Relaxed structures: Fm-3m Au(111) on P-3m1 SrZn2As2(10-11)

14 cells of Au(111) on 3 of SrZn2As2(10-11), with [2-1-1] along [1-10-1]; the film is strained by +2.0% and −2.2% in the plane and +0.1% along its normal. The learned potential PET-MAD placed the film on the substrate, for up to three pairs of terminations. DFT then relaxed up to 6 Å on each side of the interface, with the rest of the substrate held and the rest of the film rigid, and the same atoms of each slab alone.

The interface (As42Au70Sr21Zn42), relaxed in r2SCAN+rVV10:
175
Lattice="-6.3034 -8.1093 0 6.3034 -8.1093 0 0 0 46.08" pbc="T T F"
Zn -0.003 -13.338 6.864
Zn -2.104 -5.229 6.864
Zn 2.098 -5.229 6.864
As -2.105 -12.108 7.018
As 2.097 -12.108 7.018
As -0.004 -3.998 7.018
Sr -4.211 -9.837 7.202
Sr -0.009 -9.837 7.202
Sr 4.194 -9.837 7.202
As -0.008 -15.68 7.4
As -2.109 -7.571 7.4
As 2.093 -7.571 7.4
Zn -4.208 -6.458 8.322
Zn -0.006 -6.458 8.322
Zn 4.196 -6.458 8.322
Zn -2.1 -11.702 9.538
Zn 2.102 -11.702 9.538
Zn 0.001 -3.593 9.538
As -4.205 -10.483 10.275
As -0.003 -10.483 10.275
As 4.2 -10.483 10.275
Sr -2.107 -8.183 10.507
Sr 2.096 -8.183 10.507
Sr -0.006 -0.074 10.507
As -4.205 -5.878 10.742
As -0.003 -5.878 10.742
As 4.199 -5.878 10.742
Zn 0 -12.783 11.457
Zn -2.101 -4.674 11.457
Zn 2.101 -4.674 11.457
Zn -4.202 -10.025 12.787
Zn 0 -10.025 12.787
Zn 4.202 -10.025 12.787
As -2.101 -8.837 13.548
As 2.101 -8.837 13.548
As 0 -0.727 13.548
Sr -4.202 -6.533 13.748
Sr 0 -6.533 13.748
Sr 4.202 -6.533 13.748
As 0 -12.338 13.948
As -2.101 -4.229 13.948
As 2.101 -4.229 13.948
Zn -2.101 -11.15 14.709
Zn 2.101 -11.15 14.709
Zn 0 -3.041 14.709
Zn -2.101 -8.392 16.039
Zn 2.101 -8.392 16.039
Zn 0 -0.282 16.039
As -4.202 -7.204 16.8
As 0 -7.204 16.8
As 4.202 -7.204 16.8
Sr 0 -13.009 17
Sr -2.101 -4.9 17
Sr 2.101 -4.9 17
As -2.101 -10.705 17.201
As 2.101 -10.705 17.201
As 0 -2.596 17.201
Zn -4.202 -9.517 17.962
Zn 0 -9.517 17.962
Zn 4.202 -9.517 17.962
Zn -4.202 -6.758 19.291
Zn 0 -6.758 19.291
Zn 4.202 -6.758 19.291
As 0 -13.68 20.052
As -2.101 -5.57 20.052
As 2.101 -5.57 20.052
Sr -2.101 -11.376 20.252
Sr 2.101 -11.376 20.252
Sr 0 -3.266 20.252
As -4.202 -9.072 20.453
As 0 -9.072 20.453
As 4.202 -9.072 20.453
Zn 0 -15.993 21.214
Zn -2.101 -7.884 21.214
Zn 2.101 -7.884 21.214
Zn 0 -13.235 22.543
Zn -2.101 -5.125 22.543
Zn 2.101 -5.125 22.543
As -2.111 -12.033 23.308
As 2.098 -12.039 23.297
As -0.002 -3.931 23.285
Sr -4.207 -9.729 23.517
Sr -0.004 -9.732 23.506
Sr 4.205 -9.743 23.519
As -0.003 -15.556 23.696
As 2.106 -7.453 23.7
As -2.092 -7.447 23.706
Zn -4.198 -6.262 24.363
Zn 4.201 -6.252 24.38
Zn 0.014 -6.248 24.382
Zn -2.117 -11.516 25.793
Zn 2.116 -11.516 25.769
Zn -0.02 -3.424 25.76
As 4.197 -10.384 26.642
As -4.257 -10.339 26.613
As -0.015 -10.343 26.586
Sr -0.02 -16.166 26.827
Sr 2.1 -8.058 26.831
Sr -2.097 -8.04 26.863
As -4.207 -5.806 26.851
As 0.025 -5.76 26.88
As 4.221 -5.772 26.874
Zn 0.054 -12.666 27.412
Zn -2.123 -4.624 27.479
Zn 2.159 -4.554 27.489
Au -0.066 -10.666 29.303
Au 1.336 -1.961 29.296
Au -1.442 -3.054 29.493
Au 2.174 -12.41 29.614
Au 0.324 -7.838 29.622
Au -4.561 -7.247 29.557
Au 3.059 -6.627 29.626
Au -0.528 -13.615 29.72
Au -2.775 -11.836 29.682
Au 2.615 -9.474 29.659
Au 5.316 -8.375 29.747
Au -1.888 -6.053 29.705
Au 0.763 -4.879 29.661
Au -2.315 -8.963 29.773
Au 0.063 -15.161 32.049
Au 0.507 -12.227 31.971
Au 3.195 -11.121 32.012
Au -1.739 -10.559 32.036
Au 0.917 -9.402 32.006
Au -4.059 -8.832 32.013
Au 1.384 -6.489 32.023
Au -3.578 -5.912 32.045
Au -0.865 -4.711 32.019
Au 1.834 -3.579 31.996
Au -0.394 -1.887 31.984
Au 3.625 -8.22 32.069
Au -1.309 -7.624 32.071
Au 4.088 -5.326 32.063
Au 1.071 -13.867 34.386
Au -1.181 -12.129 34.386
Au 1.521 -10.971 34.386
Au -3.432 -10.392 34.386
Au 4.222 -9.812 34.386
Au -0.73 -9.233 34.386
Au -5.683 -8.654 34.386
Au 1.971 -8.075 34.386
Au -2.982 -7.495 34.386
Au 4.672 -6.916 34.386
Au -0.28 -6.337 34.386
Au 2.421 -5.178 34.386
Au -2.531 -4.599 34.386
Au 0.17 -3.441 34.386
Au -0.586 -13.679 36.759
Au 2.116 -12.521 36.759
Au -2.837 -11.942 36.759
Au -0.136 -10.783 36.759
Au 2.566 -9.625 36.759
Au -2.387 -9.045 36.759
Au 5.267 -8.466 36.759
Au 0.315 -7.887 36.759
Au -4.638 -7.308 36.759
Au 3.016 -6.729 36.759
Au -1.937 -6.149 36.759
Au 0.765 -4.991 36.759
Au -1.486 -3.253 36.759
Au 1.215 -2.095 36.759
Au 0.01 -15.236 39.191
Au 0.46 -12.339 39.191
Au 3.161 -11.181 39.191
Au -1.791 -10.602 39.191
Au 0.91 -9.443 39.191
Au -4.043 -8.864 39.191
Au 3.612 -8.285 39.191
Au -1.341 -7.706 39.191
Au 1.36 -6.547 39.191
Au -3.592 -5.968 39.191
Au 4.062 -5.389 39.191
Au -0.891 -4.809 39.191
Au 1.811 -3.651 39.191
Au -0.441 -1.913 39.191

The strained slab of Fm-3m Au(111) alone (Au70), relaxed in r2SCAN+rVV10:
70
Lattice="-6.3034 -8.1093 0 6.3034 -8.1093 0 0 0 23.04" pbc="T T F"
Au -0.561 -13.592 6.768
Au 2.14 -12.434 6.767
Au -2.812 -11.855 6.767
Au -0.111 -10.697 6.768
Au 2.59 -9.538 6.768
Au -2.362 -8.958 6.768
Au 5.293 -8.379 6.769
Au 0.34 -7.8 6.768
Au -4.613 -7.221 6.768
Au 3.041 -6.642 6.768
Au -1.912 -6.062 6.767
Au 0.79 -4.904 6.767
Au -1.462 -3.166 6.768
Au 1.24 -2.008 6.768
Au 0.024 -15.161 9.17
Au 0.474 -12.265 9.17
Au 3.175 -11.106 9.17
Au -1.777 -10.527 9.17
Au 0.924 -9.369 9.17
Au -4.028 -8.789 9.17
Au 3.625 -8.21 9.17
Au -1.327 -7.631 9.17
Au 1.375 -6.472 9.17
Au -3.577 -5.893 9.17
Au 4.076 -5.314 9.17
Au -0.876 -4.734 9.17
Au 1.825 -3.576 9.17
Au -0.426 -1.838 9.17
Au 1.055 -13.839 11.525
Au -1.196 -12.101 11.525
Au 1.506 -10.943 11.525
Au -3.447 -10.363 11.525
Au 4.207 -9.784 11.525
Au -0.746 -9.205 11.525
Au -5.698 -8.626 11.525
Au 1.956 -8.046 11.525
Au -2.997 -7.467 11.525
Au 4.657 -6.888 11.525
Au -0.295 -6.309 11.525
Au 2.406 -5.15 11.525
Au -2.547 -4.571 11.525
Au 0.155 -3.413 11.525
Au -0.601 -13.651 13.899
Au 2.1 -12.493 13.899
Au -2.852 -11.913 13.899
Au -0.151 -10.755 13.899
Au 2.551 -9.596 13.899
Au -2.402 -9.017 13.899
Au 5.252 -8.438 13.899
Au 0.299 -7.859 13.899
Au -4.653 -7.279 13.899
Au 3.001 -6.7 13.899
Au -1.952 -6.121 13.899
Au 0.75 -4.963 13.899
Au -1.502 -3.225 13.899
Au 1.2 -2.066 13.899
Au -0.006 -15.207 16.33
Au 0.445 -12.311 16.33
Au 3.146 -11.153 16.33
Au -1.806 -10.573 16.33
Au 0.895 -9.415 16.33
Au -4.058 -8.836 16.33
Au 3.596 -8.257 16.33
Au -1.356 -7.677 16.33
Au 1.345 -6.519 16.33
Au -3.607 -5.94 16.33
Au 4.047 -5.36 16.33
Au -0.906 -4.781 16.33
Au 1.796 -3.623 16.33
Au -0.456 -1.885 16.33
